Relaxed surfaces of TiFeP (P-62m)

Miller indices refer to the conventional cell with roughly a = 6.2 Å, c = 3.4 Å. A slab's termination, or an adsorbate's site, needn't be the most stable one. Unless it was free, the lattice is the bulk crystal's, which may come from another functional.

A (11-21) slab (24 Fe, 24 P and 24 Ti atoms), relaxed in r2SCAN with the first 36 atoms held:
72
Lattice="9.1805 0 0 0 10.7168 0 0 0 22.7104" pbc="T T F"
P 0.847 1.777 9.636
P 5.437 3.582 9.636
P 5.437 7.135 9.636
P 0.847 8.94 9.636
Ti 3.335 2.181 9.848
Ti 7.926 3.177 9.848
Ti 7.926 7.54 9.848
Ti 3.335 8.536 9.848
Fe 5.963 1.374 10.21
Fe 1.372 3.985 10.21
Fe 1.372 6.732 10.21
Fe 5.963 9.343 10.21
Ti 8.397 0 10.362
Ti 3.807 5.358 10.362
Fe 1.889 0 10.774
P 4.197 0 10.788
Fe 6.479 5.358 10.774
P 8.787 5.358 10.788
P 7.532 1.777 11.923
P 2.942 3.582 11.923
P 2.942 7.135 11.923
P 7.532 8.94 11.923
Ti 0.841 2.181 12.134
Ti 5.431 3.177 12.134
Ti 5.431 7.54 12.134
Ti 0.841 8.536 12.134
Fe 3.468 1.374 12.497
Fe 8.058 3.985 12.497
Fe 8.058 6.732 12.497
Fe 3.468 9.343 12.497
Ti 5.902 0 12.648
Ti 1.312 5.358 12.648
P 1.702 0 13.074
Fe 8.575 0 13.06
Fe 3.984 5.358 13.06
P 6.292 5.358 13.074
P 3.327 1.862 7.261
P 7.917 3.496 7.261
P 7.917 7.221 7.261
P 3.327 8.855 7.261
Ti 5.773 2.252 7.668
Ti 1.182 3.106 7.668
Ti 1.182 7.611 7.668
Ti 5.773 8.464 7.668
Ti 1.682 0 8.06
Fe 8.343 1.364 8.115
Fe 3.752 3.994 8.115
Ti 6.272 5.358 8.06
Fe 3.752 6.722 8.115
Fe 8.343 9.353 8.115
Fe 4.293 0 8.434
P 6.593 0 8.358
P 2.003 5.358 8.358
Fe 8.883 5.358 8.434
P 5.091 1.818 14.446
Ti 7.604 2.144 14.364
Ti 3.014 3.214 14.364
P 0.501 3.54 14.446
P 0.501 7.177 14.446
Ti 3.014 7.502 14.364
Ti 7.604 8.573 14.364
P 5.091 8.899 14.446
Fe 1.072 1.363 14.702
Fe 5.662 3.996 14.702
Fe 5.662 6.721 14.702
Fe 1.072 9.354 14.702
Ti 3.458 0 14.771
Ti 8.048 5.358 14.771
Fe 6.301 0 15.127
Fe 1.711 5.358 15.127
P 8.52 0 15.416
P 3.93 5.358 15.416

A (11-21) slab (24 Fe, 24 P and 24 Ti atoms), relaxed in r2SCAN with the first 36 atoms held:
72
Lattice="9.1805 0 0 0 10.7168 0 0 0 22.7104" pbc="T T F"
P 8.52 0 6.044
P 3.93 5.358 6.044
Fe 6.301 0 6.333
Fe 1.711 5.358 6.333
Ti 3.458 0 6.69
Ti 8.048 5.358 6.69
Fe 1.072 1.363 6.758
Fe 5.662 3.996 6.758
Fe 5.662 6.721 6.758
Fe 1.072 9.354 6.758
P 5.091 1.818 7.014
P 0.501 3.54 7.014
P 0.501 7.177 7.014
P 5.091 8.899 7.014
Ti 7.604 2.144 7.096
Ti 3.014 3.214 7.096
Ti 3.014 7.502 7.096
Ti 7.604 8.573 7.096
P 1.702 0 8.386
Fe 8.575 0 8.4
Fe 3.984 5.358 8.4
P 6.292 5.358 8.386
Ti 5.902 0 8.812
Ti 1.312 5.358 8.812
Fe 3.468 1.374 8.964
Fe 8.058 3.985 8.964
Fe 8.058 6.732 8.964
Fe 3.468 9.343 8.964
Ti 0.841 2.181 9.326
Ti 5.431 3.177 9.326
Ti 5.431 7.54 9.326
Ti 0.841 8.536 9.326
P 7.532 1.777 9.538
P 2.942 3.582 9.538
P 2.942 7.135 9.538
P 7.532 8.94 9.538
Fe 1.884 0 10.719
P 4.194 0 10.684
Fe 6.474 5.358 10.719
P 8.784 5.358 10.684
Ti 8.325 0 11.121
Ti 3.735 5.358 11.121
Fe 5.962 1.358 11.291
Fe 1.372 4.001 11.291
Fe 1.372 6.716 11.291
Fe 5.962 9.359 11.291
Ti 3.336 2.178 11.629
Ti 7.927 3.18 11.629
Ti 7.927 7.536 11.629
Ti 3.336 8.539 11.629
P 0.835 1.766 11.786
P 5.425 3.592 11.786
P 5.425 7.124 11.786
P 0.835 8.951 11.786
Fe 4.275 0 13.048
Fe 8.865 5.358 13.048
P 6.574 0 13.147
P 1.983 5.358 13.147
Fe 8.332 1.364 13.345
Fe 3.741 3.995 13.345
Fe 3.741 6.722 13.345
Fe 8.332 9.353 13.345
Ti 1.658 0 13.396
Ti 6.248 5.358 13.396
Ti 5.749 2.271 13.785
Ti 1.159 3.087 13.785
Ti 1.159 7.63 13.785
Ti 5.749 8.445 13.785
P 3.307 1.862 14.204
P 7.897 3.497 14.204
P 7.897 7.22 14.204
P 3.307 8.855 14.204

A (11-21) slab with H added as an adsorbate (24 Fe, 1 H, 24 P and 24 Ti atoms, net moment 1 μB), relaxed in r2SCAN with the first 36 atoms held:
73
Lattice="9.1805 0 0 0 10.7168 0 0 0 22.7104" pbc="T T F"
P 3.327 1.862 6.011
P 7.917 3.496 6.011
P 7.917 7.221 6.011
P 3.327 8.855 6.011
Ti 5.773 2.252 6.418
Ti 1.182 3.106 6.418
Ti 1.182 7.611 6.418
Ti 5.773 8.464 6.418
Ti 1.682 0 6.81
Ti 6.272 5.358 6.81
Fe 8.343 1.364 6.865
Fe 3.752 3.994 6.865
Fe 3.752 6.722 6.865
Fe 8.343 9.353 6.865
P 6.593 0 7.108
P 2.003 5.358 7.108
Fe 4.293 0 7.184
Fe 8.883 5.358 7.184
P 0.847 1.777 8.386
P 5.437 3.582 8.386
P 5.437 7.135 8.386
P 0.847 8.94 8.386
Ti 3.335 2.181 8.598
Ti 7.926 3.177 8.598
Ti 7.926 7.54 8.598
Ti 3.335 8.536 8.598
Fe 5.963 1.374 8.96
Fe 1.372 3.985 8.96
Fe 1.372 6.732 8.96
Fe 5.963 9.343 8.96
Ti 8.397 0 9.112
Ti 3.807 5.358 9.112
Fe 1.889 0 9.524
P 4.197 0 9.538
Fe 6.479 5.358 9.524
P 8.787 5.358 9.538
P 7.541 1.778 10.69
P 2.953 3.582 10.673
P 2.948 7.135 10.677
P 7.536 8.941 10.677
Ti 0.849 2.207 10.917
Ti 5.439 3.157 10.92
Ti 5.437 7.568 10.916
Ti 0.842 8.5 10.918
Fe 3.505 1.362 11.29
Fe 8.116 3.993 11.282
Fe 8.101 6.724 11.295
Fe 3.508 9.352 11.294
Ti 1.317 5.361 11.436
Ti 5.901 10.714 11.436
P 1.697 10.711 11.737
P 6.311 5.349 11.75
Fe 4.009 5.353 11.798
Fe 8.583 10.712 11.792
Ti 3.04 3.221 13.116
Ti 3.03 7.496 13.124
Ti 7.617 8.576 13.124
P 5.096 1.816 13.187
Ti 7.621 2.172 13.157
P 0.552 3.531 13.195
P 0.51 7.173 13.245
P 5.109 8.892 13.242
Fe 1.098 1.345 13.423
Fe 5.678 6.694 13.383
Fe 1.093 9.365 13.407
Fe 5.68 4.002 13.541
Ti 8.06 5.323 13.517
Ti 3.443 10.705 13.512
Fe 6.319 0.008 13.893
Fe 1.728 5.355 13.895
P 8.545 0.009 14.146
P 3.939 5.357 14.174
H 7.142 3.777 14.356

A (11-21) slab with N added as an adsorbate (24 Fe, 1 N, 24 P and 24 Ti atoms, net moment 1.5 μB), relaxed in r2SCAN with the first 36 atoms held:
73
Lattice="9.1805 0 0 0 10.7168 0 0 0 22.7104" pbc="T T F"
P 3.327 1.862 6.011
P 7.917 3.496 6.011
P 7.917 7.221 6.011
P 3.327 8.855 6.011
Ti 5.773 2.252 6.418
Ti 1.182 3.106 6.418
Ti 1.182 7.611 6.418
Ti 5.773 8.464 6.418
Ti 1.682 0 6.81
Ti 6.272 5.358 6.81
Fe 8.343 1.364 6.865
Fe 3.752 3.994 6.865
Fe 3.752 6.722 6.865
Fe 8.343 9.353 6.865
P 6.593 0 7.108
P 2.003 5.358 7.108
Fe 4.293 0 7.184
Fe 8.883 5.358 7.184
P 0.847 1.777 8.386
P 5.437 3.582 8.386
P 5.437 7.135 8.386
P 0.847 8.94 8.386
Ti 3.335 2.181 8.598
Ti 7.926 3.177 8.598
Ti 7.926 7.54 8.598
Ti 3.335 8.536 8.598
Fe 5.963 1.374 8.96
Fe 1.372 3.985 8.96
Fe 1.372 6.732 8.96
Fe 5.963 9.343 8.96
Ti 8.397 0 9.112
Ti 3.807 5.358 9.112
Fe 1.889 0 9.524
P 4.197 0 9.538
Fe 6.479 5.358 9.524
P 8.787 5.358 9.538
P 7.541 1.787 10.723
P 2.96 3.585 10.673
P 2.943 7.135 10.683
P 7.528 8.941 10.679
Ti 0.858 2.195 10.89
Ti 5.451 3.166 10.911
Ti 5.433 7.551 10.921
Ti 0.834 8.511 10.917
Fe 3.488 1.366 11.281
Fe 8.128 3.981 11.254
Fe 8.091 6.734 11.278
Fe 3.496 9.351 11.286
Ti 5.895 0 11.432
Ti 1.311 5.366 11.416
P 1.691 10.713 11.741
Fe 3.999 5.341 11.838
P 6.333 5.333 11.771
Fe 8.571 10.711 11.803
P 5.021 1.804 13.138
Ti 2.998 3.226 13.124
P 0.559 3.541 13.051
Ti 2.966 7.512 13.131
Ti 7.567 8.575 13.126
P 0.446 7.155 13.191
P 5.055 8.898 13.197
Ti 7.573 2.273 13.329
Fe 1.031 1.342 13.436
Fe 5.589 6.677 13.375
Fe 1.023 9.368 13.446
Ti 3.385 10.704 13.53
Fe 5.551 4.032 13.671
Ti 7.974 5.193 13.661
Fe 6.239 0.006 13.927
Fe 1.615 5.355 13.938
P 8.464 0.013 14.173
P 3.808 5.386 14.223
N 7.198 3.721 14.505

A (11-21) slab (24 Fe, 24 P and 24 Ti atoms), relaxed in r2SCAN with the first 36 atoms held:
72
Lattice="9.1805 0 0 0 10.7168 0 0 0 22.7104" pbc="T T F"
P 3.327 1.862 6.011
P 7.917 3.496 6.011
P 7.917 7.221 6.011
P 3.327 8.855 6.011
Ti 5.773 2.252 6.418
Ti 1.182 3.106 6.418
Ti 1.182 7.611 6.418
Ti 5.773 8.464 6.418
Ti 1.682 0 6.81
Ti 6.272 5.358 6.81
Fe 8.343 1.364 6.865
Fe 3.752 3.994 6.865
Fe 3.752 6.722 6.865
Fe 8.343 9.353 6.865
P 6.593 0 7.108
P 2.003 5.358 7.108
Fe 4.293 0 7.184
Fe 8.883 5.358 7.184
P 0.847 1.777 8.386
P 5.437 3.582 8.386
P 5.437 7.135 8.386
P 0.847 8.94 8.386
Ti 3.335 2.181 8.598
Ti 7.926 3.177 8.598
Ti 7.926 7.54 8.598
Ti 3.335 8.536 8.598
Fe 5.963 1.374 8.96
Fe 1.372 3.985 8.96
Fe 1.372 6.732 8.96
Fe 5.963 9.343 8.96
Ti 8.397 0 9.112
Ti 3.807 5.358 9.112
Fe 1.889 0 9.524
P 4.197 0 9.538
Fe 6.479 5.358 9.524
P 8.787 5.358 9.538
P 7.541 1.774 10.678
P 2.951 3.583 10.678
P 2.95 7.132 10.678
P 7.541 8.941 10.678
Ti 0.851 2.212 10.92
Ti 5.442 3.146 10.92
Ti 5.44 7.572 10.92
Ti 0.851 8.504 10.92
Fe 3.515 1.364 11.294
Fe 8.105 3.994 11.295
Fe 8.104 6.722 11.295
Fe 3.515 9.352 11.294
Ti 1.315 5.357 11.44
Ti 5.906 10.714 11.44
P 6.295 5.358 11.737
P 1.705 10.716 11.737
Fe 3.999 5.357 11.793
Fe 8.59 10.716 11.792
Ti 7.638 2.14 13.124
Ti 3.044 3.215 13.124
Ti 3.046 7.5 13.124
Ti 7.632 8.572 13.124
P 5.125 1.823 13.241
P 0.533 3.532 13.245
P 0.533 7.181 13.245
P 5.123 8.891 13.248
Fe 1.118 1.347 13.41
Fe 5.702 4.01 13.421
Fe 5.711 6.705 13.408
Fe 1.116 9.367 13.415
Ti 8.053 5.355 13.509
Ti 3.464 10.713 13.508
Fe 1.75 5.357 13.891
Fe 6.341 10.715 13.89
P 8.566 -0.001 14.148
P 3.975 5.359 14.151
